Relaxed structures from a DFT study of Ga on Al's site at the threading edge (a-type) dislocation in AlN (P63mc)

They can include metastable forms and reference structures, such as a clean host or a free molecule. Learned potentials proposed many of the starting structures, and made any amorphous part.

The defect in the dipole's cell (Al339GaN340), relaxed in r2SCAN:
680
Lattice="26.4386 0 -0.0002 1.6211 26.9622 -0.0001 0 0 9.9566" pbc="T T T"
Al 20.939 19.043 0
Al 23.449 19.021 0.003
Ga 8.975 19.679 -0.001
Al 20.379 21.89 0.012
Al 23.943 21.864 0.007
N 8.98 9.06 1.821
N 22.19 16.231 1.841
N 18.92 0.208 1.898
N 22.188 0.181 1.898
N 15.625 0.344 1.899
N 25.48 0.264 1.898
N 2.367 0.423 1.897
N 12.301 0.539 1.9
N 5.696 0.588 1.899
N 8.998 0.649 1.9
N 20.569 2.834 1.894
N 23.808 2.847 1.894
N 0.64 2.942 1.896
N 17.324 2.905 1.896
N 3.957 3.103 1.898
N 14.035 3.061 1.899
N 7.323 3.301 1.901
N 10.681 3.279 1.901
N 19.007 5.524 1.892
N 22.189 5.489 1.891
N 25.38 5.534 1.892
N 15.803 5.636 1.897
N 2.167 5.656 1.897
N 12.529 5.842 1.905
N 5.463 5.871 1.906
N 8.983 6.245 1.931
N 20.658 8.191 1.883
N 23.725 8.193 1.883
N 17.613 8.286 1.883
N 26.778 8.29 1.883
N 3.334 8.478 1.88
N 14.625 8.464 1.881
N 11.751 8.737 1.858
N 6.204 8.764 1.856
N 22.191 10.886 1.874
N 19.209 10.955 1.875
N 25.175 10.952 1.875
N 1.68 11.143 1.878
N 16.27 11.142 1.878
N 4.584 11.387 1.872
N 13.367 11.375 1.873
N 7.483 11.627 1.858
N 10.476 11.62 1.859
N 20.716 13.608 1.865
N 23.665 13.603 1.864
N 17.807 13.817 1.875
N 26.577 13.807 1.874
N 3.049 14.044 1.876
N 14.898 14.044 1.877
N 5.98 14.246 1.872
N 11.972 14.243 1.872
N 8.978 14.315 1.87
N 19.332 16.473 1.867
N 25.049 16.453 1.866
N 1.507 16.705 1.877
N 16.434 16.718 1.878
N 4.456 16.892 1.877
N 13.489 16.897 1.878
N 7.462 16.989 1.878
N 10.489 16.991 1.878
N 20.906 19.131 1.855
N 23.479 19.115 1.855
N 18.076 19.374 1.875
N 26.297 19.351 1.874
N 2.832 19.523 1.881
N 15.104 19.542 1.881
N 5.888 19.634 1.884
N 12.058 19.645 1.884
N 8.975 19.678 1.943
N 23.932 21.834 1.905
N 20.399 21.856 1.904
N 27.317 22.048 1.897
N 17.034 22.088 1.898
N 4.151 22.21 1.892
N 13.783 22.246 1.893
N 7.374 22.306 1.892
N 10.575 22.319 1.892
N 22.169 24.473 1.902
N 25.494 24.542 1.901
N 18.846 24.588 1.902
N 2.396 24.717 1.897
N 15.518 24.79 1.898
N 5.703 24.875 1.896
N 12.235 24.929 1.897
N 8.976 24.956 1.895
Al 22.189 20.66 2.373
Al 25.718 21.083 2.45
Al 18.934 2.015 2.474
Al 22.189 1.987 2.474
Al 15.654 2.15 2.475
Al 25.459 2.064 2.475
Al 2.328 2.217 2.476
Al 12.328 2.349 2.476
Al 5.668 2.393 2.475
Al 8.998 2.466 2.475
Al 20.59 4.632 2.476
Al 23.793 4.644 2.477
Al 0.579 4.736 2.478
Al 17.381 4.704 2.477
Al 3.853 4.893 2.48
Al 14.131 4.857 2.479
Al 7.222 5.098 2.497
Al 10.789 5.072 2.502
Al 19.105 7.319 2.48
Al 22.191 7.284 2.479
Al 25.283 7.328 2.48
Al 1.909 7.448 2.482
Al 16.05 7.431 2.482
Al 4.901 7.636 2.484
Al 13.061 7.614 2.484
Al 7.717 7.941 2.493
Al 10.228 7.918 2.49
Al 20.681 9.981 2.478
Al 23.702 9.982 2.478
Al 17.684 10.08 2.479
Al 26.703 10.084 2.479
Al 3.215 10.276 2.478
Al 14.739 10.265 2.478
Al 6.113 10.538 2.474
Al 11.839 10.518 2.474
Al 8.978 10.76 2.472
Al 19.208 12.738 2.477
Al 22.189 12.662 2.475
Al 25.173 12.734 2.476
Al 1.663 12.939 2.476
Al 16.284 12.94 2.476
Al 4.575 13.175 2.476
Al 13.375 13.166 2.476
Al 7.495 13.378 2.478
Al 10.459 13.373 2.478
Al 20.702 15.37 2.472
Al 23.673 15.363 2.472
Al 17.812 15.61 2.474
Al 26.57 15.597 2.474
Al 3.037 15.837 2.476
Al 14.908 15.84 2.476
Al 5.983 16.021 2.478
Al 11.966 16.019 2.478
Al 8.976 16.086 2.478
Al 22.187 17.96 2.453
Al 24.958 18.235 2.467
Al 19.42 18.26 2.467
Al 1.399 18.499 2.476
Al 16.537 18.514 2.476
Al 4.389 18.677 2.476
Al 13.553 18.684 2.476
Al 7.435 18.767 2.489
Al 10.515 18.769 2.489
Al 18.628 21.113 2.451
Al 2.57 21.295 2.467
Al 15.355 21.318 2.468
Al 5.789 21.417 2.472
Al 12.156 21.43 2.472
Al 8.977 21.472 2.486
Al 23.843 23.635 2.464
Al 20.488 23.656 2.463
Al 27.209 23.832 2.47
Al 17.134 23.878 2.47
Al 4.086 23.996 2.472
Al 13.844 24.037 2.472
Al 7.356 24.097 2.473
Al 10.598 24.112 2.473
Al 22.17 26.293 2.471
Al 25.468 26.35 2.472
Al 18.871 26.399 2.471
Al 2.357 26.51 2.473
Al 15.548 26.592 2.473
Al 5.681 26.67 2.473
Al 12.25 26.732 2.473
Al 8.977 26.758 2.473
N 7.687 7.846 4.344
N 10.261 7.83 4.344
N 8.977 10.73 4.33
N 20.69 15.34 4.347
N 23.684 15.334 4.347
N 22.186 17.901 4.31
N 19.417 18.224 4.347
N 24.962 18.197 4.345
N 18.933 2.035 4.386
N 22.19 2.007 4.385
N 25.461 2.089 4.384
N 2.33 2.246 4.386
N 15.65 2.173 4.387
N 5.672 2.421 4.391
N 12.322 2.375 4.391
N 8.998 2.49 4.391
N 20.591 4.644 4.38
N 17.385 4.717 4.382
N 23.792 4.658 4.38
N 0.575 4.753 4.381
N 3.848 4.915 4.386
N 14.134 4.875 4.387
N 7.234 5.128 4.394
N 10.768 5.106 4.394
N 19.11 7.317 4.372
N 22.192 7.285 4.372
N 25.278 7.328 4.371
N 1.894 7.44 4.37
N 16.064 7.42 4.371
N 4.869 7.611 4.364
N 13.092 7.588 4.365
N 20.678 9.971 4.366
N 23.704 9.972 4.366
N 17.678 10.064 4.367
N 26.709 10.069 4.366
N 14.733 10.244 4.367
N 3.22 10.256 4.366
N 6.117 10.508 4.355
N 11.835 10.488 4.356
N 22.189 12.646 4.359
N 19.195 12.717 4.361
N 25.186 12.714 4.361
N 1.678 12.917 4.365
N 16.27 12.917 4.366
N 13.361 13.143 4.364
N 4.588 13.153 4.364
N 7.502 13.358 4.354
N 10.451 13.353 4.354
N 17.8 15.586 4.362
N 26.582 15.573 4.361
N 3.047 15.818 4.367
N 14.898 15.819 4.367
N 5.99 16.008 4.364
N 11.959 16.005 4.364
N 8.976 16.075 4.363
N 1.393 18.483 4.369
N 16.543 18.497 4.37
N 4.387 18.671 4.372
N 13.556 18.676 4.372
N 7.438 18.767 4.382
N 10.512 18.768 4.382
N 22.184 20.716 4.42
N 18.639 21.12 4.394
N 25.702 21.091 4.395
N 2.56 21.306 4.387
N 15.365 21.326 4.386
N 5.785 21.429 4.381
N 12.161 21.439 4.381
N 8.977 21.478 4.39
N 20.486 23.684 4.39
N 23.843 23.661 4.39
N 17.133 23.902 4.388
N 27.208 23.859 4.387
N 4.086 24.021 4.385
N 7.357 24.118 4.383
N 10.599 24.131 4.383
N 13.843 24.057 4.385
N 22.169 26.314 4.389
N 18.867 26.424 4.389
N 25.47 26.375 4.388
N 2.36 26.541 4.386
N 15.543 26.619 4.388
N 5.685 26.7 4.387
N 8.978 26.782 4.387
N 12.247 26.756 4.387
Al 12.54 5.849 4.94
Al 5.448 5.879 4.939
Al 8.978 6.302 4.862
Al 8.979 9.001 4.942
Al 18.917 0.232 4.962
Al 22.189 0.205 4.962
Al 25.484 0.293 4.962
Al 15.619 0.371 4.962
Al 2.369 0.453 4.963
Al 5.697 0.613 4.961
Al 12.297 0.564 4.96
Al 8.997 0.67 4.96
Al 17.324 2.926 4.962
Al 20.57 2.852 4.962
Al 23.81 2.868 4.962
Al 0.641 2.967 4.961
Al 3.957 3.13 4.959
Al 14.034 3.084 4.959
Al 7.323 3.327 4.953
Al 10.679 3.306 4.953
Al 19.011 5.533 4.961
Al 22.19 5.5 4.962
Al 25.376 5.545 4.961
Al 15.813 5.644 4.957
Al 2.156 5.668 4.956
Al 20.659 8.189 4.965
Al 23.724 8.191 4.965
Al 17.616 8.277 4.965
Al 26.775 8.284 4.965
Al 14.631 8.447 4.965
Al 3.327 8.463 4.965
Al 6.208 8.727 4.956
Al 11.747 8.701 4.956
Al 19.202 10.941 4.967
Al 22.191 10.875 4.967
Al 25.182 10.939 4.967
Al 1.69 11.124 4.965
Al 16.26 11.122 4.965
Al 4.596 11.364 4.964
Al 13.355 11.351 4.964
Al 7.493 11.598 4.962
Al 10.464 11.591 4.962
Al 20.708 13.588 4.966
Al 23.672 13.583 4.967
Al 17.793 13.794 4.964
Al 26.591 13.786 4.965
Al 3.064 14.022 4.965
Al 14.883 14.021 4.965
Al 5.993 14.227 4.966
Al 11.959 14.223 4.966
Al 8.977 14.299 4.965
Al 22.189 16.201 4.961
Al 19.328 16.443 4.963
Al 25.053 16.423 4.963
Al 1.512 16.685 4.967
Al 16.429 16.696 4.967
Al 4.462 16.877 4.969
Al 13.483 16.881 4.969
Al 7.464 16.976 4.969
Al 10.487 16.977 4.969
Al 20.939 19.043 4.978
Al 23.449 19.021 4.982
Al 18.106 19.348 4.973
Al 26.264 19.325 4.973
Al 2.817 19.514 4.971
Al 15.118 19.531 4.971
Al 5.88 19.634 4.97
Al 12.066 19.643 4.97
Al 8.975 19.678 4.969
Al 20.378 21.89 4.991
Al 23.943 21.864 4.986
Al 17.037 22.106 4.968
Al 27.312 22.069 4.969
Al 4.147 22.227 4.967
Al 7.37 22.322 4.967
Al 10.58 22.333 4.967
Al 13.787 22.259 4.966
Al 22.168 24.497 4.964
Al 18.839 24.614 4.964
Al 25.498 24.569 4.964
Al 2.398 24.746 4.965
Al 15.514 24.813 4.964
Al 5.705 24.9 4.964
Al 12.234 24.948 4.963
Al 8.977 24.976 4.964
N 11.751 8.737 6.836
N 6.204 8.764 6.834
N 8.98 9.06 6.8
N 7.482 11.627 6.836
N 10.477 11.62 6.837
N 20.716 13.608 6.843
N 23.665 13.603 6.843
N 5.98 14.246 6.85
N 11.972 14.243 6.85
N 8.978 14.314 6.848
N 22.19 16.231 6.819
N 19.332 16.473 6.845
N 25.049 16.453 6.844
N 20.906 19.131 6.833
N 23.479 19.115 6.833
N 18.92 0.208 6.877
N 22.188 0.181 6.876
N 15.625 0.344 6.878
N 25.48 0.264 6.876
N 2.366 0.423 6.875
N 12.301 0.539 6.878
N 5.696 0.588 6.877
N 8.998 0.649 6.879
N 20.569 2.834 6.873
N 23.808 2.847 6.873
N 0.64 2.942 6.874
N 17.324 2.905 6.874
N 3.958 3.103 6.876
N 14.035 3.061 6.877
N 7.323 3.301 6.879
N 10.681 3.279 6.879
N 19.007 5.524 6.87
N 22.189 5.489 6.869
N 25.38 5.534 6.871
N 15.803 5.636 6.876
N 2.167 5.656 6.876
N 12.528 5.842 6.883
N 5.463 5.871 6.884
N 8.983 6.245 6.91
N 20.658 8.191 6.861
N 23.725 8.193 6.861
N 17.613 8.286 6.862
N 26.778 8.29 6.861
N 3.334 8.478 6.858
N 14.625 8.464 6.859
N 22.191 10.886 6.852
N 19.209 10.955 6.854
N 25.175 10.952 6.853
N 1.68 11.143 6.856
N 16.27 11.142 6.857
N 4.584 11.387 6.85
N 13.367 11.375 6.851
N 17.807 13.817 6.853
N 26.577 13.807 6.852
N 3.049 14.044 6.855
N 14.898 14.044 6.855
N 1.507 16.705 6.855
N 16.434 16.718 6.856
N 4.457 16.892 6.856
N 13.489 16.897 6.856
N 7.462 16.985 6.854
N 10.489 16.986 6.853
N 18.076 19.374 6.854
N 26.296 19.351 6.852
N 2.832 19.522 6.859
N 15.105 19.542 6.859
N 5.884 19.636 6.859
N 12.062 19.647 6.859
N 8.975 19.678 6.864
N 23.932 21.834 6.883
N 20.399 21.856 6.883
N 27.317 22.048 6.876
N 17.034 22.088 6.876
N 4.151 22.21 6.871
N 13.784 22.246 6.872
N 7.37 22.307 6.868
N 10.58 22.321 6.868
N 22.169 24.473 6.88
N 25.494 24.542 6.88
N 18.846 24.588 6.88
N 2.396 24.717 6.875
N 15.518 24.79 6.876
N 5.703 24.875 6.873
N 12.235 24.929 6.874
N 8.976 24.956 6.874
Al 22.187 17.96 7.431
Al 24.958 18.234 7.445
Al 19.42 18.26 7.445
Al 7.438 18.769 7.445
Al 10.512 18.77 7.444
Al 22.188 20.66 7.351
Al 18.628 21.113 7.429
Al 25.717 21.083 7.428
Al 2.57 21.295 7.445
Al 15.355 21.318 7.446
Al 8.977 21.468 7.442
Al 23.843 23.635 7.442
Al 20.488 23.656 7.442
Al 27.209 23.832 7.448
Al 17.134 23.878 7.448
Al 22.17 26.293 7.449
Al 25.468 26.35 7.45
Al 18.871 26.399 7.45
Al 18.934 2.015 7.452
Al 22.189 1.987 7.452
Al 15.654 2.15 7.453
Al 25.459 2.064 7.453
Al 2.328 2.217 7.454
Al 12.329 2.349 7.454
Al 5.668 2.393 7.454
Al 8.998 2.466 7.453
Al 20.59 4.632 7.455
Al 23.793 4.644 7.455
Al 0.579 4.736 7.456
Al 17.381 4.704 7.455
Al 3.853 4.893 7.458
Al 14.131 4.857 7.458
Al 7.222 5.098 7.475
Al 10.789 5.072 7.48
Al 19.105 7.319 7.458
Al 22.191 7.284 7.457
Al 25.283 7.328 7.458
Al 1.909 7.448 7.461
Al 16.05 7.431 7.46
Al 4.901 7.636 7.462
Al 13.061 7.614 7.462
Al 7.717 7.941 7.471
Al 10.228 7.918 7.468
Al 20.681 9.981 7.457
Al 23.702 9.982 7.457
Al 17.684 10.08 7.458
Al 26.703 10.084 7.458
Al 3.215 10.276 7.456
Al 14.739 10.265 7.456
Al 6.113 10.538 7.453
Al 11.839 10.517 7.452
Al 8.978 10.76 7.45
Al 19.208 12.738 7.455
Al 22.189 12.662 7.453
Al 25.173 12.734 7.455
Al 1.663 12.939 7.455
Al 16.285 12.94 7.454
Al 4.575 13.175 7.454
Al 13.375 13.166 7.454
Al 7.494 13.378 7.456
Al 10.459 13.373 7.456
Al 20.702 15.37 7.451
Al 23.673 15.363 7.451
Al 17.812 15.61 7.453
Al 26.57 15.597 7.453
Al 3.037 15.837 7.455
Al 14.908 15.84 7.455
Al 5.983 16.021 7.457
Al 11.966 16.019 7.456
Al 8.976 16.086 7.457
Al 1.399 18.499 7.454
Al 16.537 18.514 7.454
Al 4.389 18.678 7.454
Al 13.553 18.684 7.455
Al 5.788 21.417 7.45
Al 12.157 21.43 7.451
Al 4.086 23.997 7.45
Al 13.844 24.037 7.451
Al 7.355 24.097 7.451
Al 10.599 24.112 7.452
Al 2.357 26.51 7.452
Al 15.548 26.592 7.451
Al 5.681 26.671 7.451
Al 12.25 26.732 7.451
Al 8.977 26.758 7.451
N 25.278 7.328 9.35
N 1.894 7.44 9.348
N 16.065 7.42 9.349
N 4.869 7.611 9.342
N 13.092 7.587 9.343
N 7.687 7.846 9.322
N 10.261 7.83 9.322
N 20.678 9.971 9.344
N 23.704 9.972 9.344
N 17.678 10.064 9.345
N 26.709 10.069 9.345
N 14.734 10.243 9.345
N 3.22 10.255 9.345
N 6.117 10.508 9.333
N 11.835 10.488 9.335
N 8.977 10.73 9.308
N 22.189 12.646 9.337
N 19.195 12.717 9.339
N 25.186 12.714 9.339
N 1.678 12.917 9.344
N 16.27 12.917 9.344
N 13.362 13.142 9.342
N 4.587 13.152 9.342
N 7.501 13.357 9.332
N 10.451 13.352 9.332
N 20.69 15.34 9.326
N 23.684 15.334 9.325
N 17.801 15.586 9.34
N 26.582 15.573 9.339
N 3.046 15.818 9.345
N 14.899 15.819 9.346
N 5.987 16.003 9.343
N 11.962 16 9.343
N 8.976 16.074 9.343
N 22.186 17.901 9.289
N 19.417 18.224 9.325
N 24.961 18.197 9.323
N 1.391 18.483 9.347
N 16.545 18.497 9.348
N 7.403 18.747 9.334
N 10.547 18.747 9.334
N 8.977 21.521 9.343
N 18.933 2.035 9.364
N 22.19 2.007 9.363
N 25.461 2.089 9.363
N 2.33 2.247 9.364
N 15.65 2.173 9.366
N 5.672 2.421 9.369
N 12.322 2.375 9.37
N 8.998 2.49 9.37
N 20.591 4.644 9.358
N 17.385 4.717 9.36
N 23.792 4.658 9.358
N 0.575 4.753 9.36
N 3.848 4.915 9.365
N 14.134 4.875 9.365
N 7.234 5.128 9.372
N 10.768 5.106 9.372
N 19.11 7.317 9.35
N 22.192 7.285 9.35
N 4.381 18.671 9.351
N 13.562 18.675 9.351
N 22.183 20.716 9.399
N 18.64 21.12 9.372
N 25.702 21.091 9.373
N 2.559 21.306 9.365
N 15.366 21.326 9.365
N 5.785 21.429 9.361
N 12.161 21.439 9.361
N 20.487 23.684 9.368
N 23.843 23.661 9.368
N 17.133 23.902 9.366
N 27.208 23.859 9.365
N 4.086 24.022 9.363
N 7.354 24.123 9.362
N 10.601 24.135 9.362
N 13.844 24.058 9.364
N 22.169 26.314 9.368
N 18.867 26.424 9.367
N 25.47 26.375 9.366
N 2.359 26.541 9.364
N 15.543 26.619 9.367
N 5.684 26.701 9.365
N 8.978 26.783 9.365
N 12.248 26.757 9.366
Al 8.978 6.302 9.84
Al 18.917 0.232 9.94
Al 22.189 0.205 9.94
Al 25.483 0.293 9.94
Al 15.62 0.371 9.94
Al 2.369 0.454 9.941
Al 5.697 0.614 9.939
Al 12.297 0.564 9.939
Al 8.997 0.67 9.938
Al 17.324 2.926 9.94
Al 20.57 2.852 9.941
Al 23.809 2.868 9.94
Al 0.64 2.967 9.939
Al 3.957 3.13 9.937
Al 14.034 3.084 9.937
Al 7.323 3.327 9.931
Al 10.679 3.306 9.931
Al 19.011 5.533 9.939
Al 22.19 5.5 9.94
Al 25.376 5.545 9.939
Al 15.813 5.644 9.935
Al 2.156 5.668 9.935
Al 12.54 5.849 9.919
Al 5.448 5.879 9.917
Al 20.659 8.189 9.943
Al 23.724 8.191 9.943
Al 17.616 8.277 9.944
Al 26.775 8.284 9.943
Al 14.631 8.447 9.943
Al 3.327 8.463 9.943
Al 6.208 8.727 9.934
Al 11.747 8.701 9.934
Al 8.979 9.001 9.92
Al 19.202 10.941 9.945
Al 22.191 10.875 9.945
Al 25.182 10.939 9.945
Al 1.69 11.124 9.944
Al 16.26 11.121 9.944
Al 4.595 11.363 9.942
Al 13.356 11.35 9.942
Al 7.493 11.597 9.94
Al 10.464 11.59 9.94
Al 20.708 13.588 9.945
Al 23.672 13.583 9.945
Al 17.793 13.794 9.943
Al 26.591 13.786 9.943
Al 3.063 14.022 9.943
Al 14.883 14.02 9.943
Al 5.992 14.224 9.944
Al 11.96 14.22 9.944
Al 8.977 14.298 9.943
Al 22.189 16.201 9.94
Al 19.328 16.443 9.941
Al 25.053 16.423 9.942
Al 1.511 16.685 9.945
Al 16.43 16.696 9.945
Al 4.461 16.877 9.946
Al 13.485 16.88 9.946
Al 7.46 16.971 9.947
Al 10.491 16.972 9.947
Al 15.122 19.531 9.95
Al 5.873 19.634 9.949
Al 12.072 19.642 9.949
Al 17.038 22.106 9.947
Al 27.311 22.069 9.947
Al 4.147 22.228 9.945
Al 7.368 22.328 9.945
Al 10.582 22.339 9.945
Al 13.787 22.259 9.945
Al 22.168 24.497 9.942
Al 18.839 24.615 9.943
Al 25.498 24.57 9.943
Al 2.398 24.746 9.943
Al 15.515 24.813 9.942
Al 5.704 24.902 9.943
Al 8.977 24.978 9.941
Al 12.235 24.951 9.942
Al 18.108 19.348 9.952
Al 26.263 19.325 9.952
Al 2.814 19.514 9.95
